Relaxed structures from a DFT study of O2 adsorbed on Ru(0001) precovered with 0.6 cymene per nm²

They can include metastable forms and reference structures, such as a clean host or a free molecule. Learned potentials proposed many of the starting structures, and made any amorphous part.

A slab (C10H14O2Ru100), relaxed in rev-vdW-DF2 with the first 50 atoms held:
126
Lattice="13.5531 0 0 -6.7765 11.7373 0 0 0 25" pbc="T T F"
Ru 0 1.565 6
Ru 2.711 1.565 6
Ru 5.421 1.565 6
Ru 8.132 1.565 6
Ru 10.842 1.565 6
Ru -1.355 3.912 6
Ru 1.355 3.912 6
Ru 4.066 3.912 6
Ru 6.777 3.912 6
Ru 9.487 3.912 6
Ru -2.711 6.26 6
Ru 0 6.26 6
Ru 2.711 6.26 6
Ru 5.421 6.26 6
Ru 8.132 6.26 6
Ru -4.066 8.607 6
Ru -1.355 8.607 6
Ru 1.355 8.607 6
Ru 4.066 8.607 6
Ru 6.776 8.607 6
Ru -5.421 10.955 6
Ru -2.711 10.955 6
Ru 0 10.955 6
Ru 2.711 10.955 6
Ru 5.421 10.955 6
Ru 1.355 0.782 8.138
Ru 4.066 0.782 8.138
Ru 6.777 0.782 8.138
Ru 9.487 0.782 8.138
Ru 12.198 0.782 8.138
Ru 0 3.13 8.138
Ru 2.711 3.13 8.138
Ru 5.421 3.13 8.138
Ru 8.132 3.13 8.138
Ru 10.843 3.13 8.138
Ru -1.355 5.477 8.138
Ru 1.355 5.477 8.138
Ru 4.066 5.477 8.138
Ru 6.777 5.477 8.138
Ru 9.487 5.477 8.138
Ru -2.711 7.825 8.138
Ru 0 7.825 8.138
Ru 2.711 7.825 8.138
Ru 5.421 7.825 8.138
Ru 8.132 7.825 8.138
Ru -4.066 10.172 8.138
Ru -1.355 10.172 8.138
Ru 1.355 10.172 8.138
Ru 4.066 10.172 8.138
Ru 6.777 10.172 8.138
Ru -1.356 8.603 10.237
Ru -0.001 1.56 10.261
Ru 2.704 1.565 10.273
Ru 5.422 1.568 10.276
Ru 8.132 1.568 10.275
Ru 10.848 1.566 10.272
Ru -1.354 3.902 10.265
Ru 1.355 3.911 10.265
Ru 4.067 3.919 10.275
Ru 6.775 3.912 10.274
Ru 9.487 3.917 10.266
Ru -2.717 6.268 10.282
Ru 0.001 6.268 10.28
Ru 2.715 6.26 10.265
Ru 5.424 6.262 10.25
Ru 8.125 6.258 10.273
Ru -4.058 8.605 10.302
Ru 1.345 8.6 10.294
Ru 4.064 8.612 10.28
Ru 6.775 8.603 10.279
Ru -5.426 10.959 10.274
Ru -2.703 10.951 10.288
Ru -0.009 10.957 10.289
Ru 2.716 10.961 10.268
Ru 5.414 10.954 10.268
Ru 1.356 0.795 12.334
Ru 4.071 0.781 12.339
Ru 6.771 0.777 12.341
Ru 9.484 0.786 12.339
Ru 12.204 0.787 12.332
Ru 2.729 3.079 12.33
Ru 5.417 3.09 12.35
Ru 8.169 3.102 12.328
Ru 10.797 3.108 12.336
Ru 9.546 5.479 12.329
Ru -4.132 10.21 12.334
Ru 1.404 10.221 12.325
Ru 4.064 10.216 12.333
Ru 6.785 10.204 12.332
Ru 0.012 3.163 12.403
Ru -1.333 5.383 12.393
Ru 6.813 5.448 12.41
Ru 1.291 5.461 12.379
Ru 4.034 5.463 12.354
Ru -2.778 7.786 12.407
Ru 0.035 7.829 12.393
Ru 2.649 7.84 12.358
Ru 8.181 7.839 12.356
Ru 5.42 7.861 12.372
Ru -1.36 10.264 12.406
O -1.373 8.631 13.547
O 0.015 4.684 13.768
H 2.302 7.979 14.229
C 5.514 4.806 14.405
C 6.76 6.906 14.417
C 4.256 5.528 14.512
C 5.524 7.657 14.54
C 6.789 5.467 14.554
C 4.264 6.969 14.617
H 5.48 3.736 14.675
H 7.682 7.446 14.693
H 3.414 4.977 14.931
H 5.604 8.664 14.948
H 7.981 3.724 15.041
H 8.889 5.259 15.049
C 3.021 7.703 15.098
H 3.836 9.746 15.072
C 7.917 4.797 15.293
H 1.692 5.978 15.437
C 3.305 9.056 15.749
C 2.1 6.845 15.975
H 2.355 9.542 16.013
H 1.243 7.453 16.302
H 7.762 4.883 16.385
H 3.9 8.932 16.668
H 2.638 6.494 16.87

A slab (C10H14O2Ru100), relaxed in rev-vdW-DF2 with the first 50 atoms held:
126
Lattice="13.5531 0 0 -6.7765 11.7373 0 0 0 25" pbc="T T F"
Ru 0 1.565 6
Ru 2.711 1.565 6
Ru 5.421 1.565 6
Ru 8.132 1.565 6
Ru 10.842 1.565 6
Ru -1.355 3.912 6
Ru 1.355 3.912 6
Ru 4.066 3.912 6
Ru 6.777 3.912 6
Ru 9.487 3.912 6
Ru -2.711 6.26 6
Ru 0 6.26 6
Ru 2.711 6.26 6
Ru 5.421 6.26 6
Ru 8.132 6.26 6
Ru -4.066 8.607 6
Ru -1.355 8.607 6
Ru 1.355 8.607 6
Ru 4.066 8.607 6
Ru 6.776 8.607 6
Ru -5.421 10.955 6
Ru -2.711 10.955 6
Ru 0 10.955 6
Ru 2.711 10.955 6
Ru 5.421 10.955 6
Ru 1.355 0.782 8.138
Ru 4.066 0.782 8.138
Ru 6.777 0.782 8.138
Ru 9.487 0.782 8.138
Ru 12.198 0.782 8.138
Ru 0 3.13 8.138
Ru 2.711 3.13 8.138
Ru 5.421 3.13 8.138
Ru 8.132 3.13 8.138
Ru 10.843 3.13 8.138
Ru -1.355 5.477 8.138
Ru 1.355 5.477 8.138
Ru 4.066 5.477 8.138
Ru 6.777 5.477 8.138
Ru 9.487 5.477 8.138
Ru -2.711 7.825 8.138
Ru 0 7.825 8.138
Ru 2.711 7.825 8.138
Ru 5.421 7.825 8.138
Ru 8.132 7.825 8.138
Ru -4.066 10.172 8.138
Ru -1.355 10.172 8.138
Ru 1.355 10.172 8.138
Ru 4.066 10.172 8.138
Ru 6.777 10.172 8.138
Ru 0.002 1.562 10.257
Ru 2.703 1.561 10.273
Ru 5.42 1.564 10.271
Ru 8.132 1.565 10.28
Ru 10.845 1.567 10.28
Ru -1.356 3.91 10.261
Ru 1.349 3.911 10.272
Ru 4.063 3.92 10.266
Ru 6.779 3.908 10.269
Ru 9.489 3.921 10.28
Ru -2.714 6.262 10.268
Ru 0.002 6.258 10.274
Ru 2.709 6.265 10.257
Ru 5.424 6.256 10.28
Ru 8.128 6.264 10.256
Ru -4.071 8.608 10.271
Ru -1.35 8.607 10.276
Ru 1.364 8.603 10.258
Ru 4.069 8.611 10.284
Ru 6.776 8.606 10.286
Ru -5.42 10.958 10.273
Ru -2.716 10.953 10.275
Ru 0.003 10.957 10.271
Ru 2.713 10.959 10.278
Ru 5.417 10.955 10.274
Ru 1.353 0.784 12.337
Ru 4.068 0.779 12.339
Ru 6.773 0.785 12.335
Ru 9.497 0.792 12.339
Ru 12.213 0.799 12.334
Ru 2.758 3.104 12.334
Ru 5.381 3.098 12.324
Ru 8.135 3.086 12.347
Ru 10.825 3.094 12.337
Ru 4.002 5.454 12.32
Ru 2.668 7.807 12.32
Ru -4.06 10.207 12.333
Ru -1.359 10.222 12.334
Ru 1.347 10.151 12.33
Ru 4.047 10.196 12.336
Ru 6.777 10.221 12.329
Ru -0.025 3.165 12.394
Ru 1.397 5.419 12.422
Ru 6.74 5.435 12.371
Ru 9.495 5.451 12.397
Ru -2.624 7.815 12.363
Ru 5.381 7.84 12.388
Ru -0.019 7.887 12.414
Ru 8.141 7.861 12.37
Ru -1.303 5.508 12.496
O 0.087 4.635 13.751
O -1.304 7.146 13.767
H 4.853 8.138 14.131
C 7.994 4.783 14.397
C 6.757 5.52 14.527
C 9.271 6.862 14.517
C 8.052 7.631 14.54
C 9.286 5.424 14.56
C 6.767 6.964 14.572
H 7.945 3.711 14.661
H -3.369 7.377 14.828
H 5.893 4.979 14.912
H 8.128 8.64 14.944
H 10.454 3.65 15.002
C 5.528 7.721 15.011
H -2.213 5.185 15.226
H 4.134 6.023 15.151
H 6.405 9.733 15.171
C 10.361 4.7 15.335
C 4.506 6.861 15.761
C 5.824 9.017 15.773
H 3.633 7.475 16.023
H 4.878 9.512 16.031
H 10.1 4.686 16.409
H 4.945 6.46 16.689
H 6.373 8.802 16.704

A slab (C10H14O2Ru100), relaxed in rev-vdW-DF2 with the first 50 atoms held:
126
Lattice="13.5531 0 0 -6.7765 11.7373 0 0 0 25" pbc="T T F"
Ru 0 1.565 6
Ru 2.711 1.565 6
Ru 5.421 1.565 6
Ru 8.132 1.565 6
Ru 10.842 1.565 6
Ru -1.355 3.912 6
Ru 1.355 3.912 6
Ru 4.066 3.912 6
Ru 6.777 3.912 6
Ru 9.487 3.912 6
Ru -2.711 6.26 6
Ru 0 6.26 6
Ru 2.711 6.26 6
Ru 5.421 6.26 6
Ru 8.132 6.26 6
Ru -4.066 8.607 6
Ru -1.355 8.607 6
Ru 1.355 8.607 6
Ru 4.066 8.607 6
Ru 6.776 8.607 6
Ru -5.421 10.955 6
Ru -2.711 10.955 6
Ru 0 10.955 6
Ru 2.711 10.955 6
Ru 5.421 10.955 6
Ru 1.355 0.782 8.138
Ru 4.066 0.782 8.138
Ru 6.777 0.782 8.138
Ru 9.487 0.782 8.138
Ru 12.198 0.782 8.138
Ru 0 3.13 8.138
Ru 2.711 3.13 8.138
Ru 5.421 3.13 8.138
Ru 8.132 3.13 8.138
Ru 10.843 3.13 8.138
Ru -1.355 5.477 8.138
Ru 1.355 5.477 8.138
Ru 4.066 5.477 8.138
Ru 6.777 5.477 8.138
Ru 9.487 5.477 8.138
Ru -2.711 7.825 8.138
Ru 0 7.825 8.138
Ru 2.711 7.825 8.138
Ru 5.421 7.825 8.138
Ru 8.132 7.825 8.138
Ru -4.066 10.172 8.138
Ru -1.355 10.172 8.138
Ru 1.355 10.172 8.138
Ru 4.066 10.172 8.138
Ru 6.777 10.172 8.138
Ru 5.42 6.262 10.249
Ru -0.004 1.565 10.273
Ru 2.707 1.568 10.279
Ru 5.418 1.565 10.284
Ru 8.133 1.568 10.28
Ru 10.846 1.569 10.27
Ru -1.359 3.91 10.276
Ru 1.353 3.914 10.272
Ru 4.069 3.913 10.276
Ru 6.774 3.914 10.276
Ru 9.485 3.91 10.264
Ru -2.713 6.259 10.279
Ru 0.007 6.261 10.275
Ru 2.706 6.257 10.277
Ru 8.125 6.259 10.272
Ru -4.066 8.609 10.286
Ru -1.352 8.612 10.261
Ru 1.344 8.599 10.286
Ru 4.068 8.61 10.28
Ru 6.774 8.604 10.273
Ru -5.426 10.956 10.278
Ru -2.709 10.962 10.275
Ru -0.014 10.957 10.28
Ru 2.717 10.959 10.274
Ru 5.418 10.957 10.267
Ru 1.352 0.786 12.34
Ru 4.058 0.798 12.338
Ru 6.787 0.8 12.34
Ru 9.489 0.784 12.339
Ru 12.198 0.78 12.339
Ru 0.003 3.129 12.34
Ru 2.682 3.106 12.333
Ru 8.163 3.099 12.331
Ru 10.845 3.136 12.341
Ru -1.359 5.447 12.332
Ru 1.321 5.442 12.331
Ru 9.52 5.466 12.329
Ru -2.749 7.799 12.316
Ru 8.169 7.843 12.35
Ru -4.1 10.182 12.329
Ru 1.404 10.225 12.316
Ru 4.067 10.218 12.33
Ru 6.792 10.206 12.333
Ru 5.427 3.085 12.356
Ru 4.036 5.456 12.362
Ru 6.812 5.453 12.405
Ru -0.024 7.85 12.41
Ru 2.681 7.846 12.367
Ru 5.421 7.863 12.365
Ru -1.333 10.165 12.428
H 2.249 8.024 14.179
O -0.478 8.289 14.278
O -1.147 9.557 14.283
C 5.519 4.806 14.413
C 6.697 6.947 14.417
C 4.243 5.492 14.52
C 6.774 5.508 14.55
C 5.439 7.661 14.524
C 4.194 6.931 14.59
H 5.517 3.738 14.693
H 7.601 7.515 14.696
H 3.415 4.914 14.931
H 5.483 8.668 14.937
H 8.879 5.362 15.041
C 2.92 7.627 15.049
H 8.011 3.805 15.062
H 1.603 5.869 15.145
C 7.92 4.879 15.297
H 3.709 9.669 15.253
C 1.943 6.703 15.782
C 3.166 8.914 15.842
H 1.047 7.271 16.064
H 2.199 9.356 16.121
H 7.767 4.98 16.387
H 2.409 6.289 16.69
H 3.734 8.701 16.762
